Relaxed structures from a DFT study of the surface groups on amorphous Al2O3 with 7.2 F per nm²

They can include metastable forms, forms that only their symmetry keeps from distorting, and reference structures, such as a clean host or a free molecule. Many lattices were held, and may come from another functional. Learned potentials proposed many of the starting structures, and made any amorphous part.

A slab (36 Al, 8 F, 6 H and 53 O atoms), relaxed in r2SCAN+rVV10 with the first 52 atoms held:
103
Lattice="10.3634 0 0 -0.0736 10.699 0 0 0 21" pbc="T T F"
H 0.559 4.656 4.75
H 9.607 0.713 4.948
H 5.632 10.403 5.481
O 9.748 10.666 5.511
O 0.467 5.129 5.579
H 9.216 6.821 5.821
O 5.081 10.394 6.27
H 1.074 0.032 6.446
H 5.85 3.325 6.361
O 8.667 6.339 6.453
O 9.895 2.857 6.606
O 7.309 9.059 6.673
O 7.395 1.112 6.758
O 5.21 2.731 6.763
Al 9.449 4.684 6.831
Al 8.641 10.293 6.847
O 2.407 3.369 6.88
Al 1.776 5.05 6.854
O 2.843 6.349 6.856
O 1.708 0.529 7.031
Al 1.059 2.227 7.235
Al 5.694 1.061 7.376
O 7.882 4.029 7.389
O 9.609 8.793 7.406
Al 5.698 9.097 7.53
Al 8.473 2.212 7.6
Al 8.071 7.672 7.608
O 3.776 9.044 7.951
Al 3.864 3.176 8.086
O 0.419 4.942 8.076
O 9.387 0.712 8.174
Al 3.141 7.388 8.182
Al 2.936 10.63 8.25
O 4.031 1.361 8.259
O 6.329 7.542 8.278
O 5.972 10.427 8.722
Al 6.879 4.149 8.864
O 5.134 4.168 8.924
Al 10.305 8.272 8.91
O 0.801 2.328 8.995
O 9.011 7.104 9.11
O 1.593 7.613 9.079
O 7.605 2.534 9.253
O 2.728 4.054 9.369
O 4.096 6.629 9.424
Al 0.226 0.58 9.489
Al 0.954 4.024 9.531
O 1.936 10.629 9.705
O 7.274 5.504 9.872
Al 5.875 6.843 9.933
O 9.971 9.604 10.002
Al 4.009 4.947 10.354
Al 8.883 5.941 10.439
Al 5.892 10.093 10.434
O 10.069 4.608 10.633
Al 8.131 1.839 10.794
Al 1.982 7.241 10.794
O 9.811 1.27 10.974
O 6.343 8.378 10.959
O 7.018 0.556 11.221
O 2.475 5.629 11.276
O 5.213 5.705 11.4
O 0.3 7.43 11.41
Al 2.603 10.425 11.44
O 4.461 10.549 11.412
O 2.761 8.527 11.735
Al 10.071 9.135 11.654
O 8.05 3.248 11.851
O 2.309 1.424 12.087
O 5.236 2.491 12.057
O 8.617 5.898 12.255
O 0.898 10.18 12.335
Al 9.573 4.262 12.442
Al 0.458 1.203 12.496
F 0.457 3.013 12.64
Al 5.754 0.69 12.695
Al 7.047 8.494 12.712
O 8.837 8.494 12.697
Al 3.63 2.33 12.801
Al 6.649 3.157 12.961
Al 2.256 5.225 13.015
Al 5.105 5.931 13.139
Al 9.967 6.968 13.123
O 0.543 5.433 13.225
O 3.255 3.9 13.307
O 6.599 9.997 13.439
O 6.475 7.039 13.528
Al 2.745 8.145 13.481
O 3.451 6.526 13.61
F 4.281 1.039 13.811
O 9.529 1.198 13.775
O 6.833 1.675 13.832
O 6.181 4.647 13.774
Al 7.683 5.642 13.866
F 1.041 7.874 13.918
O 8.706 4.088 14.115
Al 7.94 0.403 14.421
F 3.4 9.328 14.398
F 8.928 6.683 14.609
Al 9.414 2.64 14.886
F 8.333 9.864 15.432
F 0.522 2.999 15.545
F 8.308 1.775 15.871

A slab (36 Al, 8 F, 6 H and 53 O atoms), relaxed in rev-vdW-DF2 with the first 52 atoms held:
103
Lattice="10.3634 0 0 -0.0736 10.699 0 0 0 21" pbc="T T F"
H 0.559 4.656 4.75
H 9.607 0.713 4.948
H 5.632 10.403 5.481
O 9.748 10.666 5.511
O 0.467 5.129 5.579
H 9.216 6.821 5.821
O 5.081 10.394 6.27
H 1.074 0.032 6.446
H 5.85 3.325 6.361
O 8.667 6.339 6.453
O 9.895 2.857 6.606
O 7.309 9.059 6.673
O 7.395 1.112 6.758
O 5.21 2.731 6.763
Al 9.449 4.684 6.831
Al 8.641 10.293 6.847
O 2.407 3.369 6.88
Al 1.776 5.05 6.854
O 2.843 6.349 6.856
O 1.708 0.529 7.031
Al 1.059 2.227 7.235
Al 5.694 1.061 7.376
O 7.882 4.029 7.389
O 9.609 8.793 7.406
Al 5.698 9.097 7.53
Al 8.473 2.212 7.6
Al 8.071 7.672 7.608
O 3.776 9.044 7.951
Al 3.864 3.176 8.086
O 0.419 4.942 8.076
O 9.387 0.712 8.174
Al 3.141 7.388 8.182
Al 2.936 10.63 8.25
O 4.031 1.361 8.259
O 6.329 7.542 8.278
O 5.972 10.427 8.722
Al 6.879 4.149 8.864
O 5.134 4.168 8.924
Al 10.305 8.272 8.91
O 0.801 2.328 8.995
O 9.011 7.104 9.11
O 1.593 7.613 9.079
O 7.605 2.534 9.253
O 2.728 4.054 9.369
O 4.096 6.629 9.424
Al 0.226 0.58 9.489
Al 0.954 4.024 9.531
O 1.936 10.629 9.705
O 7.274 5.504 9.872
Al 5.875 6.843 9.933
O 9.971 9.604 10.002
Al 4.009 4.947 10.354
Al 5.896 10.093 10.446
Al 8.888 5.957 10.47
O 10.071 4.607 10.658
Al 8.13 1.841 10.811
Al 1.973 7.239 10.814
O 9.821 1.272 10.999
O 6.343 8.37 10.974
O 7.041 0.534 11.26
O 2.457 5.613 11.293
O 5.21 5.69 11.425
O 0.272 7.42 11.424
O 4.465 10.551 11.439
Al 2.606 10.432 11.452
Al 10.051 9.146 11.67
O 2.762 8.527 11.765
O 8.053 3.246 11.885
O 2.316 1.439 12.108
O 5.262 2.477 12.101
O 8.592 5.902 12.301
O 0.901 10.176 12.365
Al 0.46 1.205 12.54
Al 9.562 4.262 12.482
Al 5.759 0.68 12.748
F 0.48 3.027 12.696
Al 7.018 8.476 12.747
O 8.82 8.507 12.737
Al 3.642 2.344 12.842
Al 6.676 3.149 13.038
Al 2.239 5.23 13.053
Al 5.061 5.889 13.182
Al 9.944 6.984 13.176
O 3.309 3.94 13.346
O 0.523 5.441 13.283
Al 2.73 8.173 13.533
O 6.583 9.977 13.505
O 6.434 7.027 13.578
O 3.419 6.539 13.66
O 9.547 1.195 13.849
F 4.268 1.046 13.881
O 6.845 1.655 13.91
O 6.157 4.629 13.858
Al 7.654 5.645 13.939
F 1.009 7.907 13.978
O 8.683 4.073 14.168
Al 7.952 0.37 14.496
F 3.39 9.348 14.479
F 8.905 6.695 14.689
Al 9.427 2.642 14.976
F 8.352 9.819 15.509
F 0.542 3.041 15.636
F 8.326 1.765 15.981

A slab (36 Al, 8 F, 6 H and 53 O atoms), relaxed in PBEsol with the first 52 atoms held:
103
Lattice="10.3634 0 0 -0.0736 10.699 0 0 0 21" pbc="T T F"
H 0.559 4.656 4.75
H 9.607 0.713 4.948
H 5.632 10.403 5.481
O 9.748 10.666 5.511
O 0.467 5.129 5.579
H 9.216 6.821 5.821
O 5.081 10.394 6.27
H 1.074 0.032 6.446
H 5.85 3.325 6.361
O 8.667 6.339 6.453
O 9.895 2.857 6.606
O 7.309 9.059 6.673
O 7.395 1.112 6.758
O 5.21 2.731 6.763
Al 9.449 4.684 6.831
Al 8.641 10.293 6.847
O 2.407 3.369 6.88
Al 1.776 5.05 6.854
O 2.843 6.349 6.856
O 1.708 0.529 7.031
Al 1.059 2.227 7.235
Al 5.694 1.061 7.376
O 7.882 4.029 7.389
O 9.609 8.793 7.406
Al 5.698 9.097 7.53
Al 8.473 2.212 7.6
Al 8.071 7.672 7.608
O 3.776 9.044 7.951
Al 3.864 3.176 8.086
O 0.419 4.942 8.076
O 9.387 0.712 8.174
Al 3.141 7.388 8.182
Al 2.936 10.63 8.25
O 4.031 1.361 8.259
O 6.329 7.542 8.278
O 5.972 10.427 8.722
Al 6.879 4.149 8.864
O 5.134 4.168 8.924
Al 10.305 8.272 8.91
O 0.801 2.328 8.995
O 9.011 7.104 9.11
O 1.593 7.613 9.079
O 7.605 2.534 9.253
O 2.728 4.054 9.369
O 4.096 6.629 9.424
Al 0.226 0.58 9.489
Al 0.954 4.024 9.531
O 1.936 10.629 9.705
O 7.274 5.504 9.872
Al 5.875 6.843 9.933
O 9.971 9.604 10.002
Al 4.009 4.947 10.354
Al 5.888 10.089 10.443
Al 8.892 5.95 10.457
O 10.069 4.6 10.651
Al 8.129 1.833 10.802
Al 1.974 7.24 10.801
O 9.82 1.269 10.991
O 6.336 8.37 10.967
O 7.033 0.533 11.245
O 2.454 5.617 11.273
O 5.213 5.695 11.41
O 0.273 7.411 11.408
O 4.46 10.551 11.435
Al 2.602 10.429 11.452
O 2.755 8.528 11.749
Al 10.059 9.135 11.665
O 8.059 3.239 11.868
O 2.317 1.433 12.115
O 5.28 2.472 12.097
O 8.595 5.889 12.28
O 0.902 10.173 12.357
Al 0.461 1.2 12.525
Al 9.561 4.25 12.465
Al 5.767 0.682 12.731
F 0.475 3.016 12.695
Al 7.02 8.469 12.729
O 8.822 8.487 12.718
Al 3.658 2.338 12.821
Al 6.694 3.142 13.032
Al 2.239 5.229 13.023
Al 9.94 6.963 13.148
Al 5.054 5.872 13.162
O 3.331 3.951 13.287
O 0.522 5.423 13.261
Al 2.715 8.159 13.506
O 6.591 9.974 13.481
O 3.414 6.532 13.639
O 6.431 7.016 13.55
O 9.545 1.18 13.822
O 6.156 4.623 13.837
F 4.279 1.045 13.861
O 6.851 1.647 13.897
Al 7.648 5.64 13.898
F 1.002 7.883 13.947
O 8.663 4.061 14.14
Al 7.956 0.36 14.47
F 3.35 9.341 14.45
F 8.901 6.675 14.652
Al 9.404 2.625 14.937
F 8.346 9.813 15.48
F 0.498 3.034 15.619
F 8.322 1.734 15.943
